Relaxed structures from a DFT study of the aqueous oxidation of the Ge-Si bond of GeH2(SiH3)-SiH3 (a cluster model of SiGe) by H2O2 with F⁻; 3 further explicit waters, its parts already together, multistep oxidation

They can include metastable forms and fragments. Learned potentials proposed many of the starting structures.

The reactants' complex (1 F, 1 Ge, 16 H, 5 O and 2 Si atoms, charge -1, singlet), relaxed in B3LYP-D4 in a continuum of water:
25
pbc="F F F"
Si 0.992 0.771 3.137
Ge 1.895 1.141 0.954
Si 2.121 -0.885 -0.296
O -1.724 -1.406 1.204
O -2.79 -2.041 0.464
F -1.642 0.464 -2.313
O -1.969 1.054 0.167
O 0.678 1.492 -2.897
O -1.767 -2.076 -2.011
H 0.97 2.038 3.916
H -0.392 0.242 3.057
H 1.834 -0.213 3.867
H 1.008 2.149 0.187
H 3.29 1.791 1.105
H 0.8 -1.38 -0.751
H 2.745 -1.926 0.564
H 2.992 -0.679 -1.482
H -1.784 -0.455 0.896
H -2.402 -2.124 -0.456
H -1.243 1.649 0.407
H -1.838 0.865 -0.81
H -0.208 1.098 -2.666
H 0.975 1.92 -2.08
H -0.854 -2.402 -1.991
H -1.687 -1.087 -2.173

The products' complex (1 F, 1 Ge, 16 H, 5 O and 2 Si atoms, charge -1, singlet), relaxed in B3LYP-D4 in a continuum of water:
25
pbc="F F F"
Si -2.674 1.369 0.762
Ge -1.431 -0.668 0.976
Si 0.748 0.341 3.07
O 0.249 -0.176 1.582
O 2.085 -2.035 0.304
F 2.364 -0.752 -1.971
O 1.263 1.256 -0.704
O -0.916 1.037 -2.476
O 0.273 -1.373 -3.33
H -1.764 2.447 0.306
H -3.775 1.182 -0.215
H -3.245 1.736 2.083
H -1.967 -1.64 2.046
H -1.114 -1.401 -0.333
H 0.559 -0.726 4.085
H -0.027 1.538 3.488
H 2.185 0.685 2.964
H 0.958 0.829 0.121
H 1.466 -1.446 0.776
H 2.216 -1.585 -0.572
H 1.731 0.524 -1.193
H -0.606 0.188 -2.863
H -0.224 1.228 -1.803
H 0.522 -1.396 -4.266
H 1.122 -1.16 -2.837

An intermediate (1 F, 1 Ge, 16 H, 5 O and 2 Si atoms, charge -1, singlet), relaxed in B3LYP-D4 in a continuum of water:
25
pbc="F F F"
Si 0.258 2.93 1.278
Ge -1.296 1.78 -0.133
Si -1.708 -0.408 0.804
O -0.511 -1.019 -0.649
O -0.225 -2.447 -0.576
F 3.301 -0.481 0.383
O -1.727 -0.873 -3.078
O 1.768 -2.552 1.318
O 1.747 0.032 -1.351
H 0.434 4.364 0.914
H 1.596 2.282 1.211
H -0.191 2.882 2.697
H -2.608 2.61 -0.122
H -0.745 1.88 -1.579
H -2.744 -1.338 0.262
H -2.622 0.21 1.896
H -0.732 -0.998 1.769
H 0.844 -0.351 -1.073
H 0.486 -2.49 0.117
H -1.294 -0.926 -2.187
H -1.989 -1.783 -3.278
H 1.345 -2.251 2.137
H 2.375 -1.821 1.07
H 2.63 -0.217 -0.378
H 1.608 0.987 -1.451

An intermediate (1 F, 1 Ge, 16 H, 5 O and 2 Si atoms, charge -1, singlet), relaxed in B3LYP-D4 in a continuum of water:
25
pbc="F F F"
Si 4.262 -1.586 2.06
Ge 3.673 -1.288 -0.252
Si 1.224 -0.895 -0.69
O -3.065 2.6 -0.341
O -2.168 2.591 0.79
F -0.63 -0.606 -0.998
O -4.75 0.431 0.199
O -1.497 1.591 -2.24
O -2.16 -0.085 1.164
H 5.713 -1.823 2.323
H 3.882 -0.393 2.873
H 3.536 -2.745 2.659
H 4.305 -2.551 -0.934
H 4.652 -0.154 -0.715
H 0.843 -2.198 -0.087
H 1.411 -0.783 -2.16
H 1.209 0.335 0.143
H -2.478 2.284 -1.092
H -2.116 1.618 1.018
H -4.271 1.245 -0.081
H -5.014 0 -0.628
H -1.131 0.776 -1.816
H -0.724 2.142 -2.438
H -1.616 -0.35 0.388
H -3.089 -0.156 0.856

An intermediate (1 F, 1 Ge, 16 H, 5 O and 2 Si atoms, charge -1, singlet), relaxed in B3LYP-D4 in a continuum of water:
25
pbc="F F F"
Si 0.865 -3.348 -0.887
Ge -1.041 -2.013 -1.578
Si 2.32 -0.033 0.141
O -2.503 0.023 0.55
O -3.056 1.042 -0.305
F 2.652 1.535 0.517
O -0.915 2.521 -0.951
O -0.895 0.967 2.584
O 0.351 3.091 1.393
H 1.545 -4.238 -1.884
H 0.55 -4.248 0.268
H 1.992 -2.5 -0.367
H -1.807 -3.236 -2.261
H -0.362 -1.491 -2.923
H 1.672 0 -1.182
H 3.63 -0.712 0.129
H 1.427 -0.521 1.209
H -2.064 -0.626 -0.098
H -2.263 1.611 -0.528
H -1.17 3.344 -1.394
H -0.442 2.803 -0.126
H -1.45 0.618 1.845
H -0.229 0.278 2.736
H 1.259 2.791 1.223
H -0.066 2.342 1.89

An intermediate (1 F, 1 Ge, 16 H, 5 O and 2 Si atoms, charge -1, singlet), relaxed in B3LYP-D4 in a continuum of water:
25
pbc="F F F"
Si 2.993 -0.927 0.878
Ge 0.805 -1.974 0.777
Si 0.081 2.337 1.627
O -2.496 -1.401 0.297
O -2.931 -0.15 -0.271
F 0.922 2.815 3.017
O -0.98 1.799 -0.205
O 0.23 0.022 -1.914
O -2.308 -0.465 -2.849
H 2.913 0.497 1.331
H 4.042 -1.543 1.755
H 3.632 -0.856 -0.475
H 1.343 -3.464 0.593
H 0.604 -2.062 2.353
H -1.113 3.188 1.813
H 1.093 2.75 0.635
H -0.053 0.905 1.951
H -1.497 -1.358 0.288
H -2.816 -0.301 -1.255
H -1.736 1.175 -0.079
H -0.412 1.317 -0.852
H 0.341 -0.643 -1.187
H 1.089 0.061 -2.365
H -1.343 -0.351 -2.678
H -2.403 -1.37 -3.183
